Relaxed surfaces of ZrC4Sc2N2Hf3 (Pmma)

Miller indices refer to the conventional cell with roughly a = 4.6 Å, b = 4.6 Å, c = 13.8 Å. A slab's termination, or an adsorbate's site, needn't be the most stable one. Unless it was free, the lattice is the bulk crystal's, which may come from another functional.

A (001) slab (8 C, 6 Hf, 4 N, 4 Sc and 2 Zr atoms), relaxed in r2SCAN:
24
Lattice="4.6151 0 0 0 4.6152 0 0 0 26.6372" pbc="T T F"
Sc 1.154 0 7.554
N 3.461 0 7.57
N 1.154 2.308 7.574
Sc 3.461 2.308 7.56
C 1.154 0 9.779
Hf 3.461 0 9.779
Hf 1.154 2.308 9.78
C 3.461 2.308 9.795
Zr 1.154 0 12.143
C 3.461 0 12.127
C 1.154 2.308 12.145
Hf 3.461 2.308 12.143
C 1.154 0 14.511
Zr 3.461 0 14.494
Hf 1.154 2.308 14.495
C 3.461 2.308 14.493
C 1.154 2.308 16.842
Hf 1.154 0 16.858
C 3.461 0 16.858
Hf 3.461 2.308 16.857
N 1.154 0 19.067
Sc 3.461 0 19.084
Sc 1.154 2.308 19.077
N 3.461 2.308 19.063

A (001) slab with CO added as an adsorbate (17 C, 12 Hf, 8 N, 1 O, 8 Sc and 4 Zr atoms), relaxed in r2SCAN with the first 24 atoms held:
50
Lattice="4.6151 4.6152 0 -4.6151 4.6152 0 0 0 26.6372" pbc="T T F"
Sc -1.154 2.308 6.31
N 1.154 2.308 6.324
Sc -3.461 4.615 6.304
N -1.154 4.615 6.32
Sc 1.154 4.615 6.304
N 3.461 4.615 6.32
Sc -1.154 6.923 6.31
N 1.154 6.923 6.324
C -1.154 2.308 8.545
Hf 1.154 2.308 8.53
C -3.461 4.615 8.529
Hf -1.154 4.615 8.529
C 1.154 4.615 8.529
Hf 3.461 4.615 8.529
C -1.154 6.923 8.545
Hf 1.154 6.923 8.53
Hf -1.154 2.308 10.893
C 1.154 2.308 10.895
Zr -3.461 4.615 10.893
C -1.154 4.615 10.877
Zr 1.154 4.615 10.893
C 3.461 4.615 10.877
Hf -1.154 6.923 10.893
C 1.154 6.923 10.895
C -1.151 2.303 13.231
Hf 1.151 2.303 13.245
Zr -1.155 4.615 13.243
Zr 3.463 4.618 13.245
C -1.153 6.918 13.229
Hf 1.154 6.922 13.245
C -3.461 4.618 13.274
C 1.153 4.615 13.275
Hf -1.155 2.313 15.643
C 1.157 2.311 15.601
Hf -3.454 4.6 15.584
C -1.161 4.61 15.628
Hf 1.153 4.613 15.572
C 3.457 4.609 15.616
Hf -1.152 6.918 15.613
C 1.157 6.923 15.591
N -1.098 2.258 17.805
Sc 1.16 2.367 17.844
N 1.157 4.597 17.846
Sc 3.401 4.603 17.839
N -3.49 4.662 17.807
N -1.13 6.931 17.776
Sc -1.059 4.65 17.948
Sc 1.106 6.837 17.889
C -3.207 4.14 19.046
O -2.312 4.745 19.738

A (001) slab with CO added as an adsorbate (17 C, 12 Hf, 8 N, 1 O, 8 Sc and 4 Zr atoms), relaxed in r2SCAN with the first 24 atoms held:
50
Lattice="4.6151 4.6152 0 -4.6151 4.6152 0 0 0 26.6372" pbc="T T F"
Sc -1.154 2.308 6.31
N 1.154 2.308 6.324
Sc -3.461 4.615 6.304
N -1.154 4.615 6.32
Sc 1.154 4.615 6.304
N 3.461 4.615 6.32
Sc -1.154 6.923 6.31
N 1.154 6.923 6.324
C -1.154 2.308 8.545
Hf 1.154 2.308 8.53
C -3.461 4.615 8.529
Hf -1.154 4.615 8.529
C 1.154 4.615 8.529
Hf 3.461 4.615 8.529
C -1.154 6.923 8.545
Hf 1.154 6.923 8.53
Hf -1.154 2.308 10.893
C 1.154 2.308 10.895
Zr -3.461 4.615 10.893
C -1.154 4.615 10.877
Zr 1.154 4.615 10.893
C 3.461 4.615 10.877
Hf -1.154 6.923 10.893
C 1.154 6.923 10.895
C -1.154 2.312 13.24
Hf 1.154 2.31 13.236
Hf 1.152 6.925 13.236
C -3.461 4.611 13.254
Zr -1.154 4.612 13.251
C 1.153 4.611 13.254
Zr 3.461 4.614 13.252
C -1.154 6.926 13.253
Hf -1.154 2.299 15.563
C 1.159 2.308 15.617
Hf -3.457 4.618 15.63
C -1.155 4.625 15.605
Hf 1.148 4.619 15.63
C 3.46 4.621 15.602
Hf -1.155 6.921 15.58
C 1.147 6.923 15.619
N -1.147 2.31 17.7
Sc 1.27 2.319 17.844
N -3.462 4.603 17.814
N 1.149 4.602 17.814
N -1.154 6.909 17.847
Sc 1.032 6.934 17.849
Sc 3.459 4.64 17.927
Sc -1.156 4.642 17.961
C -1.167 2.131 19.048
O -1.177 3.205 19.754

A (001) slab with CO added as an adsorbate (17 C, 12 Hf, 8 N, 1 O, 8 Sc and 4 Zr atoms), relaxed in r2SCAN with the first 24 atoms held:
50
Lattice="4.6151 4.6152 0 -4.6151 4.6152 0 0 0 26.6372" pbc="T T F"
Sc -1.154 2.308 6.31
N 1.154 2.308 6.324
Sc -3.461 4.615 6.304
N -1.154 4.615 6.32
Sc 1.154 4.615 6.304
N 3.461 4.615 6.32
Sc -1.154 6.923 6.31
N 1.154 6.923 6.324
C -1.154 2.308 8.545
Hf 1.154 2.308 8.53
C -3.461 4.615 8.529
Hf -1.154 4.615 8.529
C 1.154 4.615 8.529
Hf 3.461 4.615 8.529
C -1.154 6.923 8.545
Hf 1.154 6.923 8.53
Hf -1.154 2.308 10.893
C 1.154 2.308 10.895
Zr -3.461 4.615 10.893
C -1.154 4.615 10.877
Zr 1.154 4.615 10.893
C 3.461 4.615 10.877
Hf -1.154 6.923 10.893
C 1.154 6.923 10.895
C -1.154 2.309 13.245
Hf 1.154 2.308 13.245
Zr -1.154 4.615 13.249
Zr 3.461 4.615 13.249
C -1.154 6.922 13.245
Hf 1.154 6.923 13.245
C -3.46 4.615 13.263
C 1.153 4.615 13.263
Hf -1.154 2.304 15.612
C 1.154 2.308 15.599
Hf -3.465 4.615 15.613
C -1.154 4.615 15.611
Hf 1.158 4.615 15.613
C 3.461 4.615 15.599
Hf -1.154 6.927 15.612
C 1.154 6.923 15.599
N -1.154 2.318 17.817
Sc 1.153 2.308 17.831
N -3.451 4.615 17.822
Sc -1.154 4.615 17.835
N 1.143 4.615 17.822
N -1.154 6.913 17.817
Sc 1.153 6.923 17.831
Sc 3.461 4.615 17.866
C 3.451 4.615 20.311
O 3.441 4.615 21.441
